Relaxed structures from a DFT study of CH3CCCCH2 adsorbed on Ru/Si-terminated CsCl-type RuSi(110)

They can include metastable forms and reference structures, such as a clean host or a free molecule. Learned potentials proposed many of the starting structures, and made any amorphous part.

A slab (C5H5Ru32Si32), relaxed in rev-vdW-DF2 with the first 32 atoms held:
74
Lattice="10.1525 0 0 -3.3842 9.5719 0 0 0 22.5" pbc="T T F"
Ru 0.846 1.196 6
Si 3.384 1.196 6
Ru 5.922 1.196 6
Si 8.46 1.196 6
Si 0 3.59 6
Ru 2.538 3.59 6
Si 5.076 3.59 6
Ru 7.614 3.59 6
Ru -0.846 5.982 6
Si 1.692 5.982 6
Ru 4.23 5.982 6
Si 6.768 5.982 6
Si -1.692 8.375 6
Ru 0.846 8.375 6
Si 3.384 8.375 6
Ru 5.922 8.375 6
Si 0 0 8.072
Ru 2.538 0 8.072
Si 5.076 0 8.072
Ru 7.614 0 8.072
Ru -0.846 2.393 8.072
Si 1.692 2.393 8.072
Ru 4.23 2.393 8.072
Si 6.768 2.393 8.072
Si -1.692 4.786 8.072
Ru 0.846 4.786 8.072
Si 3.384 4.786 8.072
Ru 5.922 4.786 8.072
Ru -2.538 7.179 8.072
Si 0 7.179 8.072
Ru 2.538 7.179 8.072
Si 5.076 7.179 8.072
Ru 4.209 5.961 10.049
Ru 5.894 1.211 10.066
Ru 2.516 3.559 10.083
Ru 7.591 3.601 10.074
Ru -0.829 5.972 10.073
Ru 0.86 8.369 10.087
Ru 0.859 1.145 10.153
Si 3.402 1.213 10.176
Si 8.425 1.228 10.154
Si 0.013 3.609 10.159
Si 5.066 3.598 10.17
Si 1.708 5.978 10.179
Si 6.763 5.987 10.175
Si -1.645 8.375 10.235
Si 3.396 8.371 10.171
Ru 5.922 8.351 10.187
Ru 7.489 0.076 12.105
Ru 4.208 2.43 12.123
Ru -0.858 2.486 12.092
Ru 0.881 4.78 12.132
Ru 5.888 4.817 12.1
Ru -2.422 7.068 12.145
Ru 2.611 7.176 12.133
Si 9.927 0.193 12.191
Si 0.095 7.141 12.233
Ru -0.728 9.509 12.229
Si 5.035 0 12.298
Si 1.685 2.346 12.279
Si 6.762 2.46 12.261
Si -1.679 4.789 12.29
Si 3.399 4.818 12.263
Si 5.121 7.269 12.527
C -2.914 8.74 13.594
C 6.441 7.597 13.9
C -1.679 9.284 14.115
H 6.149 5.816 15.104
C 6.547 6.836 15.195
C -1.3 9.57 15.368
H 7.593 6.775 15.537
H 3.064 0.419 15.593
H 5.966 7.354 15.978
H -1.979 9.407 16.213

A slab (C5H5Ru32Si32), relaxed in rev-vdW-DF2 with the first 32 atoms held:
74
Lattice="10.1525 0 0 -3.3842 9.5719 0 0 0 22.5" pbc="T T F"
Ru 0.846 1.196 6
Si 3.384 1.196 6
Ru 5.922 1.196 6
Si 8.46 1.196 6
Si 0 3.59 6
Ru 2.538 3.59 6
Si 5.076 3.59 6
Ru 7.614 3.59 6
Ru -0.846 5.982 6
Si 1.692 5.982 6
Ru 4.23 5.982 6
Si 6.768 5.982 6
Si -1.692 8.375 6
Ru 0.846 8.375 6
Si 3.384 8.375 6
Ru 5.922 8.375 6
Si 0 0 8.072
Ru 2.538 0 8.072
Si 5.076 0 8.072
Ru 7.614 0 8.072
Ru -0.846 2.393 8.072
Si 1.692 2.393 8.072
Ru 4.23 2.393 8.072
Si 6.768 2.393 8.072
Si -1.692 4.786 8.072
Ru 0.846 4.786 8.072
Si 3.384 4.786 8.072
Ru 5.922 4.786 8.072
Ru -2.538 7.179 8.072
Si 0 7.179 8.072
Ru 2.538 7.179 8.072
Si 5.076 7.179 8.072
Ru 5.925 1.201 10.12
Ru 7.611 3.588 10.066
Ru -0.877 6.006 10.057
Si 1.678 5.99 10.147
Ru 4.242 6 10.068
Ru 0.826 8.395 10.087
Ru 5.952 8.403 10.063
Ru 0.917 1.206 10.173
Si 3.389 1.185 10.227
Si 8.463 1.174 10.163
Si -0.044 3.601 10.154
Ru 2.604 3.591 10.218
Si 5.086 3.586 10.153
Si 6.748 5.967 10.162
Si -1.715 8.351 10.178
Si 3.41 8.357 10.162
Ru 9.225 2.367 12.105
Ru 5.891 4.721 12.088
Ru 0.728 4.877 12.078
Ru 7.531 7.132 12.112
Ru 2.529 7.152 12.097
Ru 4.31 9.504 12.122
Si 1.437 2.554 12.242
Si 1.858 9.469 12.19
Si 0.077 0.007 12.265
Ru 4.358 2.136 12.314
Si 6.787 2.336 12.333
Si 8.392 4.739 12.272
Si 5.017 7.083 12.301
Si -0.031 7.172 12.256
Ru -0.77 9.435 12.255
Si 3.294 4.879 12.418
C 2.695 2.483 13.632
C 3.524 3.639 13.838
C 3.279 1.2 13.852
C 3.083 0.012 14.536
H 0.513 8.882 14.721
H 5.162 4.52 14.965
C 4.282 3.879 15.117
H -1.154 9.517 15.219
H 4.611 2.936 15.579
H 3.615 4.396 15.83

A slab (C5H5Ru32Si32), relaxed in rev-vdW-DF2 with the first 32 atoms held:
74
Lattice="10.1525 0 0 -3.3842 9.5719 0 0 0 22.5" pbc="T T F"
Ru 0.846 1.196 6
Si 3.384 1.196 6
Ru 5.922 1.196 6
Si 8.46 1.196 6
Si 0 3.59 6
Ru 2.538 3.59 6
Si 5.076 3.59 6
Ru 7.614 3.59 6
Ru -0.846 5.982 6
Si 1.692 5.982 6
Ru 4.23 5.982 6
Si 6.768 5.982 6
Si -1.692 8.375 6
Ru 0.846 8.375 6
Si 3.384 8.375 6
Ru 5.922 8.375 6
Si 0 0 8.072
Ru 2.538 0 8.072
Si 5.076 0 8.072
Ru 7.614 0 8.072
Ru -0.846 2.393 8.072
Si 1.692 2.393 8.072
Ru 4.23 2.393 8.072
Si 6.768 2.393 8.072
Si -1.692 4.786 8.072
Ru 0.846 4.786 8.072
Si 3.384 4.786 8.072
Ru 5.922 4.786 8.072
Ru -2.538 7.179 8.072
Si 0 7.179 8.072
Ru 2.538 7.179 8.072
Si 5.076 7.179 8.072
Ru 0.868 1.186 10.097
Ru 5.892 1.191 10.147
Si 8.472 1.2 10.149
Ru 2.56 3.573 10.114
Ru 7.617 3.583 10.074
Ru -0.838 5.984 10.073
Ru 4.232 5.976 10.088
Ru 5.933 8.359 10.075
Si 3.365 1.192 10.237
Si 0.001 3.599 10.177
Si 5.066 3.581 10.191
Si 1.694 5.989 10.172
Si 6.763 5.964 10.156
Si -1.707 8.357 10.176
Ru 0.8 8.428 10.164
Si 3.397 8.361 10.175
Ru 7.7 0.005 12.105
Ru -0.851 2.406 12.113
Ru 0.845 4.827 12.12
Ru 5.937 4.762 12.107
Ru 7.608 7.109 12.099
Ru 2.541 7.166 12.126
Si 10.109 0.004 12.243
Ru 4.16 2.431 12.244
Si 6.801 2.398 12.164
Si 1.644 2.477 12.223
Si -0.01 7.192 12.208
Ru 2.317 0.011 12.276
Si -1.678 4.779 12.263
Si 3.378 4.787 12.316
Si 5.065 7.163 12.256
Si 1.972 9.511 12.441
C 4.474 0.841 13.88
C 3.267 0.218 14.224
C 4.81 2.126 14.387
H 5.861 2.384 14.536
C -1.216 9.232 14.482
H -2.29 7.486 15.034
H 4.121 2.59 15.099
C -2.147 8.529 15.37
H -3.141 9.004 15.359
H -1.763 8.523 16.401

A slab (C5H5Ru32Si32), relaxed in rev-vdW-DF2 with the first 32 atoms held:
74
Lattice="10.1525 0 0 -3.3842 9.5719 0 0 0 22.5" pbc="T T F"
Ru 0.846 1.196 6
Si 3.384 1.196 6
Ru 5.922 1.196 6
Si 8.46 1.196 6
Si 0 3.59 6
Ru 2.538 3.59 6
Si 5.076 3.59 6
Ru 7.614 3.59 6
Ru -0.846 5.982 6
Si 1.692 5.982 6
Ru 4.23 5.982 6
Si 6.768 5.982 6
Si -1.692 8.375 6
Ru 0.846 8.375 6
Si 3.384 8.375 6
Ru 5.922 8.375 6
Si 0 0 8.072
Ru 2.538 0 8.072
Si 5.076 0 8.072
Ru 7.614 0 8.072
Ru -0.846 2.393 8.072
Si 1.692 2.393 8.072
Ru 4.23 2.393 8.072
Si 6.768 2.393 8.072
Si -1.692 4.786 8.072
Ru 0.846 4.786 8.072
Si 3.384 4.786 8.072
Ru 5.922 4.786 8.072
Ru -2.538 7.179 8.072
Si 0 7.179 8.072
Ru 2.538 7.179 8.072
Si 5.076 7.179 8.072
Ru 0.882 1.193 10.075
Ru 5.919 1.208 10.074
Si 8.449 1.167 10.145
Ru 2.534 3.617 10.11
Ru 7.573 3.593 10.12
Ru -0.843 5.962 10.14
Ru 4.232 5.981 10.097
Ru 0.84 8.377 10.071
Ru 5.927 8.39 10.076
Si 3.386 1.189 10.174
Si 0.056 3.557 10.186
Si 5.06 3.569 10.164
Si 1.68 5.992 10.21
Si 6.733 5.973 10.214
Si -1.689 8.374 10.195
Si 3.37 8.392 10.164
Si -1.532 4.531 12.043
Ru 7.59 0.036 12.118
Ru 9.314 2.263 12.083
Ru 4.249 2.389 12.112
Ru 2.53 7.214 12.112
Ru -0.83 9.555 12.139
Ru 0.958 4.753 12.232
Ru 7.459 7.163 12.163
Si 4.998 7.268 12.212
Si 5.09 0.008 12.271
Si 1.687 2.369 12.257
Si 6.763 2.446 12.332
Si 3.436 4.789 12.308
Ru 5.85 4.877 12.263
Si 6.765 9.49 12.355
Si 0.057 7.305 12.53
C -1.769 5.629 13.497
C -0.344 5.97 13.823
C 7.047 5.761 13.873
C 0.546 5.134 14.499
H 1.518 5.513 14.819
H 0.163 4.263 15.043
C 6.54 6.148 15.229
H 5.544 6.607 15.192
H 7.237 6.845 15.727
H 6.463 5.242 15.855

A slab (C5H5Ru32Si32), relaxed in rev-vdW-DF2 with the first 32 atoms held:
74
Lattice="10.1525 0 0 -3.3842 9.5719 0 0 0 22.5" pbc="T T F"
Ru 0.846 1.196 6
Si 3.384 1.196 6
Ru 5.922 1.196 6
Si 8.46 1.196 6
Si 0 3.59 6
Ru 2.538 3.59 6
Si 5.076 3.59 6
Ru 7.614 3.59 6
Ru -0.846 5.982 6
Si 1.692 5.982 6
Ru 4.23 5.982 6
Si 6.768 5.982 6
Si -1.692 8.375 6
Ru 0.846 8.375 6
Si 3.384 8.375 6
Ru 5.922 8.375 6
Si 0 0 8.072
Ru 2.538 0 8.072
Si 5.076 0 8.072
Ru 7.614 0 8.072
Ru -0.846 2.393 8.072
Si 1.692 2.393 8.072
Ru 4.23 2.393 8.072
Si 6.768 2.393 8.072
Si -1.692 4.786 8.072
Ru 0.846 4.786 8.072
Si 3.384 4.786 8.072
Ru 5.922 4.786 8.072
Ru -2.538 7.179 8.072
Si 0 7.179 8.072
Ru 2.538 7.179 8.072
Si 5.076 7.179 8.072
Ru 2.584 3.583 10.043
Ru 0.816 1.215 10.081
Ru 5.932 1.203 10.091
Ru 7.645 3.592 10.13
Ru 4.206 6.021 10.112
Ru 0.86 8.369 10.099
Ru 5.894 8.398 10.082
Si 3.393 1.203 10.156
Si 8.435 1.165 10.193
Si -0.011 3.549 10.182
Si 5.083 3.576 10.168
Ru -0.815 5.969 10.204
Si 1.704 5.967 10.188
Si 6.742 5.999 10.169
Si -1.726 8.384 10.152
Si 3.367 8.368 10.19
Ru 2.522 0.024 12.077
Ru 4.256 2.37 12.13
Ru 1.012 4.591 12.104
Ru 5.879 4.786 12.111
Ru 7.531 7.257 12.112
Ru 4.16 9.537 12.141
Si 1.736 2.307 12.23
Ru -0.827 2.36 12.207
Si 6.786 2.412 12.246
Si 3.429 4.758 12.24
Ru 2.421 7.083 12.223
Si 1.66 9.559 12.248
Si -0.01 0.061 12.303
Si 8.267 4.94 12.33
Si 5.003 7.161 12.304
Si -0.103 7.321 12.268
C -0.643 4.511 13.752
C 0.363 5.476 13.809
C 0.891 6.735 13.914
C -0.785 3.165 14.29
H 8.388 2.953 14.73
H 0.047 2.795 14.9
H 0.926 8.624 14.969
C 0.946 7.546 15.186
H 1.885 7.329 15.72
H 0.102 7.297 15.849
